Relaxed surfaces of MoNi8 (I4/mmm)

Miller indices refer to the conventional cell with roughly a = 7.5 Å, c = 3.5 Å. A slab's termination, or an adsorbate's site, needn't be the most stable one. Unless it was free, the lattice is the bulk crystal's, which may come from another functional.

A (110) slab (3 Mo and 24 Ni atoms), relaxed in PBEsol:
27
Lattice="3.524 0 0 1.762 5.2571 0 0 0 28.6113" pbc="T T F"
Ni 1.762 0 7.307
Ni 3.524 1.787 7.375
Ni 1.762 3.47 7.375
Mo 0 0 9.002
Ni 1.762 1.766 9.065
Ni 3.524 3.491 9.065
Ni 1.762 0 10.806
Ni 3.524 1.753 10.813
Ni 1.762 3.504 10.813
Ni 0 0 12.546
Ni 1.762 1.754 12.55
Ni 3.524 3.503 12.55
Mo 1.762 0 14.306
Ni 3.524 1.759 14.306
Ni 1.762 3.498 14.306
Ni 0 0 16.066
Ni 1.762 1.754 16.062
Ni 3.524 3.503 16.062
Ni 1.762 0 17.806
Ni 3.524 1.753 17.799
Ni 1.762 3.504 17.799
Ni 1.762 1.766 19.546
Ni 3.524 3.491 19.546
Mo 0 0 19.609
Ni 3.524 1.787 21.236
Ni 1.762 3.47 21.236
Ni 1.762 0 21.304

A (301) slab (6 Mo and 48 Ni atoms), relaxed in PBEsol:
54
Lattice="7.4347 0 0 3.7173 6.4622 0 0 0 24.7249" pbc="T T F"
Ni 2.473 1.421 7.321
Ni 4.962 1.421 7.321
Ni 7.435 1.436 7.287
Ni 6.198 3.586 7.349
Ni 8.671 3.586 7.349
Ni 4.966 5.729 7.279
Ni 9.903 5.729 7.279
Mo 3.717 3.571 7.373
Ni 7.435 5.736 7.36
Ni 2.483 0.002 9.334
Ni 4.952 0.002 9.334
Mo 7.435 0.003 9.264
Ni 1.254 2.148 9.316
Ni 6.181 2.148 9.316
Ni 3.717 2.152 9.325
Ni 2.479 4.309 9.331
Ni 4.955 4.309 9.331
Ni 7.435 4.332 9.341
Ni 1.239 0.724 11.347
Ni 6.195 0.724 11.347
Mo 7.435 2.88 11.331
Ni 3.717 0.736 11.356
Ni 2.485 2.883 11.352
Ni 4.95 2.883 11.352
Ni 3.717 5.04 11.351
Ni 6.189 5.041 11.355
Ni 8.68 5.041 11.355
Ni 7.435 1.45 13.369
Ni 2.478 1.461 13.378
Ni 4.957 1.461 13.378
Ni 3.717 3.608 13.373
Ni 6.189 3.607 13.37
Ni 8.68 3.607 13.37
Ni 4.95 5.765 13.373
Mo 7.435 5.767 13.394
Ni 9.919 5.765 13.373
Ni 2.463 0.037 15.409
Ni 4.971 0.037 15.409
Ni 7.435 0.033 15.4
Ni 6.2 2.183 15.391
Ni 8.669 2.183 15.391
Ni 4.955 4.338 15.394
Ni 7.435 4.315 15.384
Ni 9.914 4.338 15.394
Mo 3.717 2.183 15.461
Ni 3.717 0.749 17.438
Ni 1.245 0.764 17.403
Ni 6.19 0.764 17.403
Ni 2.468 2.918 17.446
Ni 4.966 2.918 17.446
Ni 7.435 2.912 17.365
Mo 3.717 5.077 17.352
Ni 6.198 5.061 17.376
Ni 8.671 5.061 17.376

A (100) slab (3 Mo and 24 Ni atoms), relaxed in PBEsol:
27
Lattice="3.524 0 0 0 7.4347 0 0 0 24.5017" pbc="T T F"
Ni 0 0 7.433
Ni 0 2.455 7.362
Ni 0 4.98 7.362
Ni 1.762 1.223 8.537
Mo 1.762 3.717 8.473
Ni 1.762 6.211 8.537
Ni 0 0 9.784
Ni 0 2.477 9.796
Ni 0 4.957 9.796
Ni 1.762 1.248 11.014
Ni 1.762 3.717 11.001
Ni 1.762 6.187 11.014
Mo 0 0 12.251
Ni 0 2.491 12.251
Ni 0 4.944 12.251
Ni 1.762 1.248 13.487
Ni 1.762 3.717 13.501
Ni 1.762 6.187 13.487
Ni 0 0 14.718
Ni 0 2.477 14.706
Ni 0 4.957 14.706
Ni 1.762 1.223 15.965
Mo 1.762 3.717 16.028
Ni 1.762 6.211 15.965
Ni 0 0 17.068
Ni 0 2.455 17.139
Ni 0 4.98 17.139

A (411) slab (7 Mo and 56 Ni atoms), relaxed in PBEsol:
63
Lattice="7.4551 0 0 1.2085 8.1383 0 0 0 25.2913" pbc="T T F"
Ni 1.245 0.122 7.349
Ni 6.212 0.025 7.371
Ni 3.756 0.081 7.421
Ni 1.232 6.161 7.842
Ni 6.207 6.177 7.891
Mo 3.705 6.236 7.955
Ni 4.95 4.145 8.387
Ni 2.472 4.154 8.42
Ni 7.443 4.159 8.427
Ni 3.7 2.086 8.828
Ni 6.211 2.076 8.811
Ni 1.23 2.099 8.891
Mo 1.21 8.135 9.397
Ni 6.171 8.115 9.448
Ni 2.489 0.019 9.463
Ni 4.95 6.049 10.003
Ni 7.432 6.047 10.008
Ni 2.456 6.053 10.012
Ni 1.203 3.978 10.522
Ni 3.722 3.977 10.495
Ni 6.196 3.968 10.5
Ni 2.463 1.901 11.026
Mo 4.96 1.896 10.972
Ni 7.437 1.898 11.026
Ni 2.441 7.958 11.586
Ni 4.928 7.951 11.584
Ni 7.417 7.953 11.58
Ni 1.204 5.882 12.142
Ni 3.699 5.881 12.131
Ni 6.18 5.875 12.135
Mo 2.458 3.794 12.646
Ni 4.949 3.794 12.639
Ni 7.421 3.794 12.653
Ni 3.712 1.706 13.15
Ni 1.217 1.707 13.16
Ni 6.191 1.713 13.156
Ni 1.196 7.775 13.708
Ni 3.684 7.768 13.705
Ni 6.162 7.773 13.711
Ni 2.452 5.687 14.266
Ni 4.933 5.69 14.265
Mo 7.411 5.692 14.319
Ni 1.194 3.611 14.796
Ni 3.713 3.61 14.769
Ni 6.175 3.62 14.791
Ni 2.46 1.535 15.279
Ni 4.939 1.541 15.283
Ni 7.421 1.539 15.288
Ni 2.427 7.568 15.829
Ni 7.409 7.611 15.843
Mo 4.914 7.591 15.894
Ni 3.686 5.489 16.4
Ni 1.216 5.502 16.463
Ni 6.16 5.511 16.48
Ni 2.443 3.434 16.871
Ni 4.928 3.428 16.864
Ni 7.421 3.442 16.904
Mo 1.211 1.352 17.336
Ni 3.683 1.427 17.449
Ni 6.164 1.411 17.4
Ni 1.16 7.506 17.87
Ni 3.671 7.466 17.942
Ni 6.159 7.563 17.92
